Monoclinic Sc4Te3S4 from first principles

Sc4Te3S4 was derived from Y4Te3S4 (C2/m; itself a constructed crystal) by replacing Y by Sc.

How was it computed?
VASP relaxed the cell in HSE06, with PBE PAW potentials (S, Sc_sv, Te_GW), a 500 eV cutoff, Gaussian smearing of 0.02 eV, 25% exact exchange screened at 0.2 1/Å, and energies, forces and stresses corrected to twice the k-points along each axis by r2SCAN's change. A copy was also relaxed with r2SCAN (VASP) and the machine-learned potential PET-OMat-S.

Computing times, on virtual CPUs of a shared Intel Xeon server
Method | k-points | One run
HSE06 (VASP) | 3×3×3 | 10 min on 16 CPUs
r2SCAN (VASP) | 4×4×4 | 5.1 min on 2 CPUs
OFR2 (VASP) | 4×4×4 | 4.9 min on 1 CPU
M06-HF (VASP) | 2×2×2 | 14 min on 6 CPUs
PET-OMat-S | n/a | under 1 s on 1 CPU
One run is the wall time to compute the 11-atom cell from scratch, at fixed geometry with those k-points, plus any analysis of its bands, orbitals and charges, which differs between methods. Semilocal runs correct the energies, forces and stresses of HSE06 (VASP) for a coarse k-mesh, and a single run's time leaves them out.

Spin-orbit coupling is left out of the properties listed below, though the crystal holds Te. The formation energy's elemental references include the S8 molecule. The HSE06 k-mesh is coarse, which can put its gap about 0.05 eV off.

Where are the atoms?
The crystal is monoclinic, C2/m (No. 12), with a = 6.375 Å, b = 13.210 Å, c = 6.372 Å, β = 104.3°. Its sites are S 4g (0, 0.2828, 0), 4h (0, 0.2114, 1/2); Sc 8j (0.263, 0.1619, 0.257); Te 2a (0, 0, 0), 4i (0.636, 0, 0.360).

What does the calculation predict?
Property | HSE06 | r2SCAN | PET-OMat-S
Band gap (eV) | 1.60 | 1.20 | n/a
Formation energy (eV/atom) | −1.689 | −1.726 | −1.492
Volume per atom (Å³) | 23.64 | 23.89 | 23.95
Bulk modulus (GPa) | n/a | n/a | 53
Harmonic-mean electron mass (m_e) | n/a | 0.299 | n/a

M06-HF typically makes a semiconductor's gap 4.5 eV too wide. The hybrid M06-HF in the program VASP disagrees on the band gap, giving 6.51 eV.

What is known of its stability?
At 0 K, PET-OMat-S finds no imaginary vibration in a supercell of 22 atoms.